Relaxed structures from a DFT study of one Ti atom on free-standing monolayer 1T-ZrS2 with two S vacancies, one in each face and as close as they can be

They can include metastable forms and reference structures, such as a clean host or a free molecule. Learned potentials proposed many of the starting structures, and made any amorphous part.

A slab (S30TiZr16), relaxed in r2SCAN+rVV10:
47
Lattice="14.7135 0 0 -7.3568 12.7423 0 0 0 17" pbc="T T F"
S -4.276 12.251 6.484
S 8.258 8.78 6.877
S 4.771 2.689 7.044
S -2.64 8.893 6.985
S 6.412 5.623 7.089
S 10.099 5.649 7.174
S -0.97 5.748 7.206
S 2.766 5.854 7.237
S -0.744 12.213 7.176
S 0.637 2.444 7.29
S 8.29 2.553 7.348
S 1.01 9.053 7.272
S 11.871 2.517 7.452
S 2.845 12.222 7.529
S 4.779 9.336 7.612
Zr -5.925 11.038 7.798
Zr 2.827 1.526 8.073
Zr 6.481 7.629 8.368
Zr -4.564 7.915 8.414
Zr -2.726 11.097 8.39
Zr 0.922 4.789 8.608
Zr -0.934 7.96 8.582
Zr 6.329 1.505 8.707
Zr 4.553 4.622 8.71
Zr 8.275 4.659 8.727
Zr 11.901 4.856 8.727
Zr 2.767 7.931 8.734
Zr 0.779 11.107 8.799
Zr 9.945 1.607 9.007
Zr 13.576 1.771 8.974
Zr 4.327 11.264 9.156
S 7.058 12.048 9.315
S -4.677 10.041 9.777
S 4.296 0.458 9.93
S 2.67 3.44 9.902
S 4.704 6.84 10.03
S 8.239 6.978 9.961
S 0.909 6.851 10.082
S -2.797 6.964 10.07
S -1.091 10.033 10.099
S 6.378 3.668 10.157
Ti -5.243 12.249 10.199
S 8.084 0.473 10.307
S -0.912 3.788 10.267
S 10.046 3.829 10.288
S 2.669 10.02 10.388
S 11.794 0.674 10.516

A slab (S30TiZr16), relaxed in r2SCAN+rVV10:
47
Lattice="14.7135 0 0 -7.3568 12.7423 0 0 0 17" pbc="T T F"
S 0.901 2.598 6.803
S 4.688 2.709 6.817
S 11.869 2.663 6.825
S -0.949 5.821 6.828
S -2.793 9.013 6.828
S 8.238 8.951 6.825
S -4.658 12.227 6.803
S 8.276 2.658 6.92
S 6.438 5.842 6.92
S 10.094 5.83 6.87
S 2.802 5.85 6.85
S 0.935 9.037 6.857
S -0.892 12.247 6.851
S 4.598 9.119 6.951
S 2.837 12.168 6.952
Zr 2.928 1.693 8.103
Zr -0.995 1.775 8.172
Zr 0.927 4.817 8.243
Zr -0.938 7.956 8.238
Zr -6.319 10.997 8.172
Zr -2.723 11.14 8.244
Zr 11.894 4.809 8.325
Zr 2.735 7.934 8.297
Zr 10.11 7.899 8.326
Zr 0.88 11.147 8.298
Zr 6.51 1.594 8.388
Zr 10.103 1.582 8.367
Zr 4.634 4.844 8.388
Zr 8.274 4.779 8.402
Zr 6.419 7.961 8.367
Zr 4.42 11.049 8.604
S 4.498 0.536 9.688
S -0.879 3.639 9.732
S 2.711 3.631 9.688
S 0.882 6.869 9.724
S -0.969 10.075 9.724
S -4.647 10.165 9.732
S 8.254 0.497 9.828
S 12.021 0.587 9.811
S 6.426 3.712 9.829
S 10.133 3.722 9.823
S -2.748 6.911 9.763
S 4.556 6.902 9.827
S 8.287 6.918 9.823
S 6.517 10.119 9.811
S 2.661 10.033 9.915
Ti 6.83 12.44 10.197

A slab (S30TiZr16), relaxed in r2SCAN+rVV10:
47
Lattice="14.7135 0 0 -7.3568 12.7423 0 0 0 17" pbc="T T F"
S 0.761 2.697 6.684
S 4.779 2.762 6.719
S -4.644 12.058 6.686
S -0.981 5.836 6.867
S 2.796 5.858 6.854
S -2.796 8.979 6.868
S 0.922 9.031 6.91
S -0.89 12.24 6.856
S 11.992 2.642 6.989
S 8.345 2.686 6.982
S 10.097 5.832 6.976
S 6.497 5.888 6.981
S 4.613 9.116 7.039
S 8.281 9.068 6.988
S 2.842 12.184 7.039
Zr 2.767 1.601 7.713
Zr 0.912 4.832 8.23
Zr -2.717 11.119 8.231
Zr 6.439 1.626 8.337
Zr 4.624 4.768 8.335
Zr 2.714 7.888 8.342
Zr -0.937 7.955 8.313
Zr 0.829 11.153 8.344
Zr -0.866 1.799 8.417
Zr 11.916 4.817 8.402
Zr 10.129 7.913 8.401
Zr -6.234 11.094 8.417
Zr 10.119 1.601 8.459
Zr 8.268 4.776 8.499
Zr 6.443 7.965 8.458
Zr 4.333 11 8.672
S 4.401 0.591 9.63
S 2.712 3.522 9.631
S 8.228 0.528 9.823
S 12.149 0.512 9.761
S 6.378 3.685 9.844
S 0.893 6.852 9.776
S 4.569 6.866 9.822
S -0.978 10.093 9.777
S 6.515 10.269 9.761
S -0.805 3.727 9.863
S 10.15 3.713 9.915
S -2.729 6.922 9.851
S 8.289 6.937 9.914
S -4.534 10.185 9.862
S 2.601 9.999 9.969
Ti 2.099 1.219 10.316

A slab (S30TiZr16, net moment 2 μB), relaxed in r2SCAN+rVV10:
47
Lattice="14.7135 0 0 -7.3568 12.7423 0 0 0 17" pbc="T T F"
S 0.929 2.618 6.797
S 4.716 2.725 6.818
S 11.889 2.677 6.826
S -0.928 5.833 6.831
S -2.771 9.026 6.831
S 8.261 8.962 6.827
S -4.628 12.241 6.798
S 8.301 2.675 6.928
S 10.116 5.843 6.88
S 2.829 5.864 6.858
S 6.464 5.855 6.929
S 0.958 9.05 6.866
S -0.866 12.263 6.858
S 4.619 9.131 6.955
S 2.858 12.18 6.956
Zr 2.952 1.706 8.098
Zr -0.967 1.791 8.163
Zr 0.949 4.83 8.244
Zr -0.914 7.969 8.247
Zr -6.29 11.014 8.166
Zr -2.702 11.153 8.244
Zr 11.921 4.823 8.331
Zr 2.757 7.945 8.306
Zr 10.136 7.916 8.331
Zr 0.9 11.161 8.306
Zr 6.533 1.608 8.394
Zr 10.129 1.597 8.371
Zr 8.299 4.795 8.411
Zr 4.657 4.858 8.394
Zr 6.445 7.978 8.371
Zr 4.436 11.058 8.603
S 4.52 0.552 9.69
S -0.851 3.645 9.737
S 2.735 3.641 9.689
S 0.903 6.882 9.73
S -0.946 10.086 9.73
S -4.626 10.186 9.738
S 8.278 0.512 9.832
S 12.056 0.6 9.802
S 6.45 3.727 9.833
S 10.16 3.733 9.83
S -2.72 6.927 9.767
S 4.58 6.917 9.832
S 8.31 6.936 9.83
S 6.545 10.146 9.804
S 2.685 10.048 9.922
Ti 6.874 12.468 10.203

A slab (S30TiZr16, net moment 2 μB), relaxed in r2SCAN+rVV10:
47
Lattice="14.7135 0 0 -7.3568 12.7423 0 0 0 17" pbc="T T F"
S 1.044 3.096 6.456
S 11.855 2.635 6.894
S 4.66 2.794 6.932
S -0.965 6.011 6.932
S 8.094 2.726 6.977
S 2.874 6.037 7.121
S 9.989 5.954 7.107
S -2.783 9.103 7.219
S -0.827 12.129 7.231
S -6.169 12.629 7.177
S 6.375 5.922 7.257
S 1.037 9.084 7.272
S 8.135 9.093 7.465
S 4.691 9.157 7.558
S 3.2 12.193 7.606
Zr -0.623 1.813 7.766
Zr 2.63 1.778 8.044
Zr 9.837 1.762 8.295
Zr 11.924 4.805 8.296
Zr 0.934 4.814 8.361
Zr 6.234 1.592 8.519
Zr -0.858 7.874 8.547
Zr 4.473 4.717 8.615
Zr 8.18 4.81 8.62
Zr -4.565 7.96 8.679
Zr 1.063 11.191 8.741
Zr 2.7 7.875 8.765
Zr -2.448 10.993 8.799
Zr 6.376 7.787 8.943
Zr 8.177 10.958 9.037
Zr 4.58 10.897 9.247
S -0.963 3.621 9.639
S 13.804 0.143 9.746
S 4.213 0.517 9.655
S 2.58 3.52 9.921
S 10.168 3.651 9.853
S 8.257 0.689 9.97
S 6.379 3.635 10.022
S -2.712 6.787 9.973
S 0.855 6.781 10.077
S -4.522 10.174 10.144
Ti 0.676 2.11 10.242
S 4.496 6.735 10.246
S 8.367 6.771 10.187
S -0.787 10.011 10.198
S 2.688 10.013 10.435
S 6.494 9.793 10.544

A slab (S30TiZr16), relaxed in r2SCAN+rVV10:
47
Lattice="14.7135 0 0 -7.3568 12.7423 0 0 0 17" pbc="T T F"
S -0.909 5.782 6.614
S 2.788 5.804 6.631
S 0.973 9.018 6.632
S 8.297 2.616 6.703
S 12.052 2.59 6.726
S 10.14 5.835 6.66
S 6.489 5.86 6.656
S 4.678 9.107 6.725
S 8.293 9.131 6.744
S 2.878 12.187 6.723
S 0.963 2.511 6.768
S 4.526 2.582 6.772
S -2.748 9.121 6.767
S -0.949 12.124 6.778
Zr -0.835 7.88 8.042
Zr 6.497 1.554 8.144
Zr 11.952 4.742 8.112
Zr 0.92 4.811 8.073
Zr 4.69 4.824 8.059
Zr 8.313 4.754 8.135
Zr -4.552 7.91 8.13
Zr 2.822 7.942 8.05
Zr 1.05 11.123 8.099
Zr 10.181 1.56 8.151
Zr 6.463 7.965 8.166
Zr -0.899 1.667 8.35
Zr 2.763 1.833 8.402
Zr 8.172 10.939 8.436
Zr -2.443 10.971 8.444
Zr 4.56 11.091 8.352
S -2.692 6.88 9.536
S 0.978 6.88 9.514
S 4.567 0.462 9.56
S 8.292 0.485 9.589
S 6.457 3.708 9.558
S 10.145 3.73 9.581
S 4.595 6.855 9.565
S 8.333 6.871 9.582
S -4.565 10.088 9.645
S 1.013 0.501 9.707
S 11.874 0.586 9.746
S -0.885 3.75 9.664
S 2.768 3.843 9.685
S -0.717 9.943 9.711
S 2.775 10.002 9.669
S 6.41 9.929 9.857
Ti 6.419 12.195 10.386

A slab (S30TiZr16), relaxed in r2SCAN+rVV10:
47
Lattice="14.7135 0 0 -7.3568 12.7423 0 0 0 17" pbc="T T F"
S 11.158 3.027 6.592
Zr -1.108 3.058 6.828
S 13.358 0.31 6.853
S -0.943 5.626 7.141
S 4.713 8.991 7.113
S 2.677 12.248 7.083
S 7.829 2.708 7.185
S 6.277 5.669 7.196
S 9.83 6.003 7.186
S 0.944 8.959 7.214
S 1.215 2.39 7.289
S 2.776 5.715 7.273
S 4.595 2.554 7.444
S -2.806 8.965 7.365
S -4.435 12.123 7.436
S -0.941 12.178 7.414
S 8.184 9.174 7.456
Zr 4.625 11.189 8.149
Zr 9.755 1.811 8.226
Zr 11.638 4.794 8.479
Zr 6.416 7.642 8.537
Zr -0.899 7.707 8.611
Zr 2.738 7.878 8.641
Zr 0.974 4.631 8.683
Zr 0.959 11.058 8.714
Ti -0.348 1.067 8.753
Zr 8.107 4.778 8.802
Zr 10.087 7.85 8.834
Zr 2.874 1.518 8.915
Zr 4.553 4.671 8.901
Zr -2.598 10.98 8.864
Zr -6.104 11.103 8.877
Zr 6.373 1.519 9.003
S -1.161 3.186 9.421
S 3.067 10.203 9.895
S 6.389 11.789 9.938
S 10.079 3.554 10.005
S 8.465 0.519 10.056
S -2.76 6.777 10.104
S 0.972 6.817 10.095
S 4.618 6.96 10.135
S 8.166 6.926 10.221
S -0.749 9.891 10.165
S 2.707 3.637 10.343
S 4.604 0.384 10.408
S 6.398 3.658 10.357
S -4.562 10.035 10.374

A slab (S30TiZr16), relaxed in r2SCAN+rVV10:
47
Lattice="14.7135 0 0 -7.3568 12.7423 0 0 0 17" pbc="T T F"
S -4.38 11.975 6.511
S 4.618 2.784 6.746
S 8.294 8.888 6.782
S -0.73 12.271 6.83
S 6.563 5.93 6.902
S -2.679 8.923 6.905
S 8.414 2.742 6.984
S 10.167 5.836 7.078
S 0.964 9.046 7.059
S 4.603 9.117 7.085
S 2.963 12.23 7.148
Ti 12.463 0.539 7.226
S 0.149 0.477 7.323
S 12.129 2.833 7.305
S 2.576 5.728 7.304
S -0.917 5.863 7.269
Zr 2.991 1.356 7.798
Zr -6.236 10.926 8.002
Zr 4.817 4.965 8.223
Zr -2.567 11.122 8.165
Zr 6.52 1.631 8.296
Zr -4.505 7.934 8.431
Zr 0.987 11.236 8.45
Zr 8.333 4.851 8.546
Zr 2.727 7.98 8.53
Zr 6.49 8.002 8.497
Zr 10.069 1.724 8.595
Zr -0.916 8.152 8.566
Zr -2.812 4.927 8.781
Zr 4.496 10.884 8.82
Zr 0.715 5.186 8.943
Zr -0.835 2.183 9.028
S 1.662 2.843 9.296
S 4.449 0.599 9.553
S -4.575 10.277 9.642
S 12.205 0.533 9.734
S 6.73 10.259 9.729
S 6.328 3.735 9.779
S 8.18 0.601 9.906
S 4.666 6.857 9.877
S 8.335 6.991 9.941
S -0.926 10.282 9.892
S 9.998 3.792 10.118
S -2.799 7.16 10.067
S 2.605 10.075 10.096
S 0.956 7.196 10.235
S -1.079 4.195 10.49

A slab (S30TiZr16, net moment 2 μB), relaxed in r2SCAN+rVV10:
47
Lattice="14.7135 0 0 -7.3568 12.7423 0 0 0 17" pbc="T T F"
S -3.728 12.49 6.399
Ti -5.635 11.409 6.948
S 4.762 2.756 7.104
S -2.822 8.933 7.181
S -0.724 12.288 7.215
S -0.919 5.826 7.337
S 2.736 5.949 7.339
S 0.952 9.106 7.316
S 11.974 2.64 7.444
S 8.374 2.765 7.367
S 10.063 5.883 7.376
S 6.434 5.984 7.432
S 4.653 9.246 7.608
S 8.193 9.268 7.596
S 2.947 12.232 7.625
S 0.581 0.387 8.222
Zr 3.028 1.383 8.3
Zr -2.851 11.161 8.504
Zr 6.509 1.652 8.681
Zr 4.536 4.753 8.696
Zr -0.954 8.13 8.67
Zr -2.836 4.927 8.821
Zr -4.551 8.013 8.838
Zr 2.721 8.028 8.829
Zr 0.814 11.222 8.789
Zr 8.234 4.847 8.882
Zr 0.894 5.169 8.891
Zr 9.996 1.679 8.963
Zr 6.357 7.958 9.03
Zr 13.446 1.802 9.116
Zr 4.329 11.034 9.341
Zr -6.23 10.91 9.527
S 2.54 3.439 9.743
S 4.514 0.548 10.004
S -0.995 10.153 10.139
S 6.341 3.731 10.208
S -2.71 6.984 10.241
S 8.164 0.556 10.293
S -0.855 3.841 10.3
S 10.11 3.824 10.34
S 4.511 6.848 10.302
S 8.304 6.957 10.328
S 0.834 7.08 10.327
S 11.92 0.602 10.532
S -4.216 10.013 10.472
S 2.525 10.044 10.505
S 6.353 10.117 10.601

A slab (S30TiZr16), relaxed in r2SCAN+rVV10:
47
Lattice="14.7135 0 0 -7.3568 12.7423 0 0 0 17" pbc="T T F"
S -2.807 9.049 6.681
S 0.97 9.043 6.734
S -0.924 12.311 6.68
S 8.412 2.692 6.884
S 10.192 5.773 6.885
S 4.463 2.719 6.966
S -0.768 5.693 7.009
S 6.435 5.888 6.978
S 8.193 9.18 6.967
S 3.001 12.222 7.009
S -4.951 12.46 6.979
S 2.676 5.767 7.062
S 4.659 9.203 7.061
Ti 0.155 1.017 7.394
S 12.596 2.33 7.407
Zr -0.965 8.106 8.138
Zr -2.786 11.211 8.142
Zr 0.813 11.187 8.138
Zr 6.488 1.634 8.194
Zr -4.568 7.968 8.195
Zr 2.772 8.002 8.269
Zr 10.089 1.555 8.422
Zr 8.309 4.805 8.386
Zr -2.7 4.889 8.422
Zr 4.647 4.841 8.474
Zr 6.448 7.959 8.474
Zr 2.982 1.617 8.642
Zr -6.306 11.012 8.645
Zr 0.932 5.059 8.773
Zr 4.4 11.067 8.772
S -0.939 10.145 9.612
S 8.206 0.512 9.705
S 0.804 0.643 9.747
Zr 13.382 1.876 9.71
S -2.737 7.041 9.705
S 4.764 0.464 9.793
S 6.496 3.687 9.789
S 10.187 3.721 9.808
S 8.371 6.935 9.79
S -4.416 10.047 9.795
S 4.55 6.976 9.868
S 0.871 7.184 9.865
S 2.529 10.058 9.864
S 2.756 3.755 9.961
S 6.442 10.14 9.962
S 11.529 0.406 10.319
S -0.985 4.216 10.32

A slab (S30TiZr16, net moment 2 μB), relaxed in r2SCAN+rVV10:
47
Lattice="14.7135 0 0 -7.3568 12.7423 0 0 0 17" pbc="T T F"
S 0.912 2.724 6.582
S 4.675 2.719 6.845
S 11.92 2.697 6.844
S -0.934 5.877 6.842
S 2.818 5.883 6.849
S 10.085 5.835 6.931
S -2.805 9.024 6.943
S 0.925 9.04 6.937
S -4.693 12.145 6.926
S -0.938 12.234 6.915
S 8.284 2.65 6.964
S 6.466 5.887 6.995
S 8.256 9.071 7.017
S 2.82 12.138 7.026
S 4.614 9.097 7.071
Zr 2.689 1.674 8.053
Zr -0.817 1.836 8.196
Zr 0.937 4.742 8.275
Zr -2.703 4.751 8.332
Zr -0.926 7.911 8.3
Zr 6.417 1.638 8.421
Zr 10.161 1.611 8.36
Zr 4.556 4.748 8.362
Zr 8.286 4.756 8.438
Zr 2.686 7.845 8.35
Zr 10.176 7.846 8.389
Zr -2.741 11.18 8.358
Zr 0.816 11.165 8.379
Zr 6.403 7.899 8.498
Zr -6.272 10.976 8.503
Zr 4.329 10.987 8.675
S 12.22 0.53 9.62
S 4.43 0.586 9.718
S 8.281 0.539 9.812
S -0.891 3.721 9.841
S 2.766 3.651 9.796
S 10.158 3.682 9.838
S 0.883 6.835 9.8
S -2.73 6.9 9.836
S -0.962 10.082 9.799
S 6.471 10.219 9.831
S 6.421 3.707 9.862
S 4.552 6.894 9.87
S 8.299 6.889 9.883
S -4.555 10.091 9.912
S 2.595 10.009 9.977
Ti 0.922 2.315 10.418

A slab (S30TiZr16), relaxed in r2SCAN+rVV10:
47
Lattice="14.7135 0 0 -7.3568 12.7423 0 0 0 17" pbc="T T F"
S 0.94 2.509 6.564
S -0.92 5.78 6.572
S 2.792 5.795 6.589
S 0.948 8.989 6.624
S 11.994 2.545 6.688
S 4.597 2.58 6.687
S 8.296 2.582 6.694
S 6.47 5.8 6.657
S 10.118 5.822 6.677
S -2.774 9.1 6.773
S 4.666 9.101 6.763
S -0.984 12.098 6.783
S 2.877 12.133 6.755
S 8.259 9.229 6.86
Zr -0.852 7.804 8.006
Zr 2.76 7.841 8.024
Zr 6.449 1.546 8.131
Zr 10.151 1.557 8.15
Zr -2.706 4.699 8.071
Zr 0.936 4.696 8.086
Zr 4.576 4.706 8.086
Zr 8.298 4.703 8.139
Zr 6.408 7.817 8.114
Zr 0.98 11.095 8.109
Zr -0.826 1.683 8.211
Zr 2.716 1.823 8.238
Zr 10.163 7.87 8.15
Zr 4.442 11.029 8.406
Zr -2.479 10.937 8.458
Zr 8.132 10.924 8.637
S 4.494 0.467 9.502
S 0.942 6.833 9.519
S -2.705 6.857 9.539
S 8.293 0.468 9.575
S 12.043 0.506 9.588
S -0.942 3.746 9.644
S 6.452 3.66 9.569
S 10.146 3.674 9.571
S 8.29 6.844 9.567
S 4.594 6.865 9.556
S 0.974 0.479 9.693
S 2.818 3.821 9.705
S -0.745 9.911 9.707
S 2.702 9.924 9.661
S -4.543 10.042 9.707
S 6.343 9.935 9.85
Ti 0.944 2.671 10.436

A slab (S30TiZr16, net moment 2 μB), relaxed in r2SCAN+rVV10:
47
Lattice="14.7135 0 0 -7.3568 12.7423 0 0 0 17" pbc="T T F"
S 11.356 3.012 6.553
S 8.007 2.822 7.019
S -0.969 5.975 6.98
S 0.988 2.555 7.095
S 4.761 2.808 7.067
S 9.858 6.027 7.109
S 2.781 5.911 7.204
S -2.834 9.017 7.21
S -0.868 12.194 7.187
S 0.986 9.067 7.257
S -4.784 12.019 7.299
S 6.3 5.919 7.35
S 4.643 9.053 7.433
S 8.124 9.055 7.445
S 3.116 12.267 7.486
Zr 13.362 2.104 7.557
Zr 3.104 1.482 8.26
Zr 9.798 1.842 8.265
Zr 11.803 4.881 8.329
Zr 0.816 4.853 8.463
Zr -0.935 7.956 8.574
Zr -2.687 11.113 8.64
Zr 6.427 1.596 8.69
Zr 4.474 4.717 8.743
Zr 8.137 4.858 8.698
Zr 10.135 7.892 8.745
Zr 0.915 11.179 8.703
S 13.866 0.051 8.838
Zr 2.665 7.877 8.779
Zr 6.359 7.829 8.984
Zr 4.579 10.865 8.994
Zr 8.357 10.9 8.957
Ti 0.636 2.031 9.548
S -1.161 3.545 9.641
S 2.555 3.447 9.923
S 10.112 3.67 9.891
S 8.365 0.647 10.017
S -2.728 6.834 10.042
S 4.542 0.525 10.056
S 0.79 6.788 10.112
S -0.894 10.073 10.084
S 6.385 3.697 10.163
S 4.451 6.798 10.295
S 8.309 6.827 10.279
S -4.503 10.074 10.279
S 2.707 10.084 10.315
S 6.464 9.964 10.447

A slab (S30TiZr16, net moment 2 μB), relaxed in r2SCAN+rVV10:
47
Lattice="14.7135 0 0 -7.3568 12.7423 0 0 0 17" pbc="T T F"
S 4.411 8.168 6.296
S 8.434 8.976 6.588
S -4.424 12.303 6.728
S 6.467 5.593 6.919
S -2.614 9.066 6.855
S 4.651 2.613 7.023
S 1.133 9.23 7.005
S -0.722 12.352 7
S 2.562 5.47 7.09
S 10.247 5.705 7.136
S 8.436 2.719 7.266
S -0.817 5.774 7.322
S 2.982 12.63 7.314
Zr 3.69 10.242 7.401
S 12.384 2.537 7.849
Zr 6.356 7.892 7.869
Zr -6.178 11.043 7.943
Zr -4.517 7.926 8.246
Ti 12.578 0.122 8.331
Zr -2.576 11.176 8.253
Zr 2.991 1.514 8.437
Zr 2.77 7.681 8.423
Zr -0.797 8.113 8.373
S 6.013 10.559 8.389
Zr 4.576 4.752 8.496
Zr 6.525 1.686 8.588
Zr 8.272 4.866 8.618
Zr 0.993 11.352 8.64
S 0.451 0.704 8.77
Zr -2.673 4.94 8.87
Zr 10.052 1.809 9.027
Zr 0.979 5.134 9.009
S 8.178 7.197 9.637
S -4.689 10.239 9.62
S 4.823 7.007 9.704
S 2.867 10 9.716
S 4.56 0.46 9.9
S 2.681 3.496 9.947
S -2.773 7.259 9.928
S -0.918 10.192 9.859
Zr -1.16 2.136 10.008
S 6.401 3.773 10.045
S 0.886 7.256 10.139
S 8.212 0.596 10.234
S 10.031 4.011 10.261
S 11.813 0.543 10.572
S -0.922 4.447 10.704

A slab (S30TiZr16), relaxed in r2SCAN+rVV10:
47
Lattice="14.7135 0 0 -7.3568 12.7423 0 0 0 17" pbc="T T F"
Ti 0.933 0.516 6.615
S -4.456 12.133 7.139
S 4.654 2.576 7.327
S 11.897 2.618 7.335
S 0.902 2.73 7.254
S 6.451 5.569 7.285
S 6.406 12.093 7.293
S 2.634 12.244 7.313
S -0.957 5.797 7.418
S 2.78 5.781 7.408
S -2.77 8.937 7.414
S 0.907 8.981 7.438
S 4.663 8.996 7.437
S 8.25 8.975 7.351
S -0.887 12.168 7.43
S 8.257 2.57 7.483
S 10.093 5.748 7.461
Zr 2.82 1.574 8.645
Zr 13.708 1.591 8.648
Zr 6.425 7.578 8.552
Zr -6.211 11.112 8.561
Zr 4.376 11.244 8.596
Zr 0.905 4.683 8.849
Zr -2.782 11.104 8.829
Zr 6.415 1.505 8.945
Zr 10.077 1.588 8.925
Zr 4.547 4.629 8.898
Zr -2.735 4.74 8.889
Zr -0.927 7.897 8.861
Zr 2.753 7.868 8.851
Zr 10.13 7.873 8.867
Zr 0.823 11.07 8.937
Zr 8.298 4.641 8.953
S 12.048 0.398 10.23
S 4.678 6.861 10.218
S 8.178 6.918 10.229
S 2.847 10.09 10.224
S 4.479 0.478 10.27
S -0.922 3.576 10.274
S 2.711 3.577 10.275
S 0.933 6.843 10.294
S -2.777 6.856 10.338
S -0.973 10.029 10.34
S -4.707 10.104 10.252
S 8.281 0.464 10.366
S 6.408 3.643 10.365
S 10.149 3.656 10.385

A slab (S30TiZr16), relaxed in r2SCAN+rVV10:
47
Lattice="14.7135 0 0 -7.3568 12.7423 0 0 0 17" pbc="T T F"
S -3.743 12.517 6.394
Ti -5.649 11.437 6.952
S 4.745 2.784 7.11
S -2.834 8.945 7.195
S -0.738 12.307 7.216
S 0.936 9.125 7.325
S 8.368 2.781 7.384
S -0.933 5.84 7.362
S 10.056 5.896 7.4
S 2.715 5.967 7.351
S 6.427 5.999 7.446
S 11.983 2.652 7.476
S 4.638 9.263 7.616
S 8.185 9.291 7.603
S 2.937 12.256 7.63
S 0.558 0.418 8.215
Zr 3.008 1.403 8.297
Zr -2.867 11.18 8.5
Zr 6.484 1.674 8.676
Zr 4.521 4.78 8.72
Zr -0.964 8.145 8.688
Zr 2.713 8.047 8.839
Zr 0.806 11.238 8.788
Zr -2.844 4.941 8.855
Zr 8.229 4.868 8.904
Zr 0.883 5.189 8.916
Zr -4.563 8.026 8.859
Zr 9.984 1.7 8.974
Zr 6.351 7.977 9.031
Zr 13.447 1.829 9.162
Zr 4.321 11.058 9.344
Zr -6.25 10.938 9.523
S 2.529 3.453 9.759
S 4.51 0.562 9.995
S -1.007 10.18 10.144
S 6.329 3.742 10.214
S 8.148 0.587 10.296
S -0.863 3.872 10.343
S 4.504 6.871 10.314
S -2.724 7.007 10.265
S 8.292 6.975 10.347
S 0.827 7.108 10.343
S 10.097 3.837 10.368
S 11.905 0.62 10.548
S -4.233 10.045 10.469
S 2.517 10.07 10.512
S 6.344 10.138 10.606

A slab (S30Zr16), relaxed in r2SCAN+rVV10:
46
Lattice="14.7135 0 0 -7.3568 12.7423 0 0 0 17" pbc="T T F"
S 0.939 2.839 6.714
S 4.674 2.64 6.804
S 11.917 2.64 6.803
S -0.967 5.893 6.851
S 2.844 5.893 6.85
S 0.938 8.991 6.95
S 8.295 2.597 6.991
S 6.535 5.85 7.005
S 10.056 5.849 7.005
S -1 12.073 7.07
S 2.875 12.073 7.069
S -2.835 9.084 7.154
S 4.711 9.085 7.154
S 8.296 9.139 7.32
S 0.939 0.067 8.237
Zr -0.938 1.891 8.184
Zr 2.815 1.891 8.184
Zr 0.938 4.872 8.228
Zr 6.455 1.549 8.406
Zr 10.135 1.549 8.405
Zr 4.668 4.805 8.364
Zr 11.923 4.804 8.364
Zr -0.88 7.873 8.384
Zr 2.756 7.872 8.384
Zr 0.937 11.115 8.39
Zr 8.295 4.715 8.497
Zr 6.422 7.788 8.626
Zr 10.169 7.787 8.626
Zr -2.517 10.942 8.769
Zr 4.391 10.942 8.769
Zr 8.297 10.599 9.222
S 4.339 0.514 9.656
S 12.251 0.514 9.655
S -0.833 3.709 9.755
S 2.71 3.709 9.755
S 0.938 6.856 9.832
S 8.295 0.505 9.873
S 6.402 3.632 9.864
S 10.188 3.632 9.863
S -2.636 6.781 9.95
S 4.513 6.783 9.95
S -0.759 9.962 10.038
S 2.635 9.962 10.038
S 8.295 6.744 10.059
S -4.377 9.906 10.286
S 6.255 9.908 10.284
